Relaxed surfaces of Tb2RuGe2 (C2/m)

Miller indices refer to the conventional cell with roughly a = 10.8 Å, b = 4.3 Å, c = 10.2 Å, beta = 118.4°. A slab's termination, or an adsorbate's site, needn't be the most stable one. Unless it was free, the lattice is the bulk crystal's, which may come from another functional.

A (20-1) slab (8 Ge, 4 Ru and 8 Tb atoms), relaxed in RPBE:
20
Lattice="4.3327 0 0 -2.1663 9.1083 0 0 0 24.4451" pbc="T T F"
Tb 2.166 7.737 7.878
Ge 2.166 0.781 7.958
Tb 2.166 3.652 8.179
Ge 0 5.809 8.692
Ru 0 1.314 9.078
Ru 0 8.151 9.838
Ge 0 3.621 10.32
Tb 2.166 5.801 10.912
Ge 2.166 8.741 10.966
Tb 2.166 1.825 11.291
Tb 0 7.902 13.154
Ge 0 0.986 13.479
Tb 0 3.925 13.534
Ge 2.166 6.105 14.125
Ru 2.166 1.576 14.607
Ru 2.166 8.413 15.367
Ge 2.167 3.918 15.753
Tb 0 6.075 16.266
Ge 0 8.946 16.487
Tb 0 1.99 16.567

A (20-1) slab with H added as an adsorbate (16 Ge, 1 H, 8 Ru and 16 Tb atoms), relaxed in RPBE with the first 22 atoms held:
41
Lattice="8.6653 0 0 -2.1663 9.1083 0 0 0 24.4451" pbc="T T F"
Tb 2.166 7.737 6.628
Tb 6.499 7.737 6.628
Ge 2.166 0.781 6.708
Ge 6.499 0.781 6.708
Tb 2.166 3.652 6.929
Tb 6.499 3.652 6.929
Ge 0 5.809 7.442
Ge 4.332 5.809 7.442
Ru 0 1.314 7.828
Ru 4.333 1.314 7.828
Ru 0 8.151 8.588
Ru 4.333 8.151 8.588
Ge 0 3.621 9.07
Ge 4.333 3.621 9.07
Tb 2.166 5.801 9.662
Tb 6.499 5.801 9.662
Ge 2.166 8.741 9.716
Ge 6.499 8.741 9.716
Tb 2.166 1.825 10.041
Tb 6.499 1.825 10.041
Tb 0 7.902 11.904
Tb 4.333 7.902 11.904
Ge 0 0.996 12.22
Ge 4.333 0.984 12.243
Tb -0.015 3.93 12.282
Tb 4.348 3.932 12.282
Ge 2.167 6.053 12.75
Ge 6.498 6.117 12.894
Ru 2.173 1.567 13.369
Ru 6.492 1.589 13.367
Ru 6.496 8.442 14.108
Ru 2.164 8.35 14.267
Ge 2.171 3.919 14.46
Ge 6.495 3.952 14.519
Tb 0.061 6.125 15.001
Tb 4.274 6.129 15.003
Tb -0.006 2.045 15.345
Tb 4.338 1.989 15.33
Ge -0.062 9.032 15.285
Ge 4.391 9.033 15.279
H 2.166 7.166 15.515

A (20-1) slab with H added as an adsorbate (16 Ge, 1 H, 8 Ru and 16 Tb atoms), relaxed in RPBE with the first 22 atoms held:
41
Lattice="8.6653 0 0 -2.1663 9.1083 0 0 0 24.4451" pbc="T T F"
Tb 2.166 7.737 6.628
Tb 6.499 7.737 6.628
Ge 2.166 0.781 6.708
Ge 6.499 0.781 6.708
Tb 2.166 3.652 6.929
Tb 6.499 3.652 6.929
Ge 0 5.809 7.442
Ge 4.332 5.809 7.442
Ru 0 1.314 7.828
Ru 4.333 1.314 7.828
Ru 0 8.151 8.588
Ru 4.333 8.151 8.588
Ge 0 3.621 9.07
Ge 4.333 3.621 9.07
Tb 2.166 5.801 9.662
Tb 6.499 5.801 9.662
Ge 2.166 8.741 9.716
Ge 6.499 8.741 9.716
Tb 2.166 1.825 10.041
Tb 6.499 1.825 10.041
Tb 0 7.902 11.904
Tb 4.333 7.902 11.904
Ge -0.003 0.996 12.248
Ge 4.337 0.986 12.246
Tb 4.336 3.943 12.232
Tb -0.008 3.942 12.283
Ge 2.152 6.12 12.857
Ge 6.51 6.123 12.877
Ru 2.169 1.565 13.366
Ru 6.498 1.567 13.374
Ru 2.208 8.42 14.142
Ru 6.467 8.417 14.117
Ge 2.202 3.922 14.393
Ge 6.456 3.923 14.415
Tb 4.316 6.1 14.988
Tb 0.008 5.857 15.196
Ge -0.02 8.84 15.152
Tb 4.316 1.984 15.296
Ge 4.366 8.985 15.272
Tb 0.01 2.212 15.417
H 0.019 4.145 16.647

A (20-1) slab with CH3 added as an adsorbate (1 C, 16 Ge, 3 H, 8 Ru and 16 Tb atoms), relaxed in RPBE with the first 22 atoms held:
44
Lattice="8.6653 0 0 -2.1663 9.1083 0 0 0 24.4451" pbc="T T F"
Tb 2.166 7.737 6.628
Tb 6.499 7.737 6.628
Ge 2.166 0.781 6.708
Ge 6.499 0.781 6.708
Tb 2.166 3.652 6.929
Tb 6.499 3.652 6.929
Ge 0 5.809 7.442
Ge 4.332 5.809 7.442
Ru 0 1.314 7.828
Ru 4.333 1.314 7.828
Ru 0 8.151 8.588
Ru 4.333 8.151 8.588
Ge 0 3.621 9.07
Ge 4.333 3.621 9.07
Tb 2.166 5.801 9.662
Tb 6.499 5.801 9.662
Ge 2.166 8.741 9.716
Ge 6.499 8.741 9.716
Tb 2.166 1.825 10.041
Tb 6.499 1.825 10.041
Tb 0 7.902 11.904
Tb 4.333 7.902 11.904
Ge -0.003 0.996 12.247
Ge 4.337 0.989 12.245
Tb 4.335 3.945 12.23
Tb -0.007 3.94 12.272
Ge 2.148 6.12 12.863
Ge 6.515 6.123 12.88
Ru 2.169 1.564 13.371
Ru 6.498 1.563 13.377
Ru 2.215 8.423 14.139
Ru 6.459 8.422 14.116
Ge 2.208 3.925 14.393
Ge 6.449 3.924 14.411
Tb 4.32 6.11 14.98
Ge -0.02 8.818 15.134
Tb 4.313 1.987 15.291
Tb 0.005 5.82 15.254
Ge 4.366 8.994 15.286
Tb 0.007 2.226 15.409
C 0.011 4.316 17.306
H -0.871 4.836 17.737
H 0.91 4.817 17.725
H 0.001 3.343 17.846
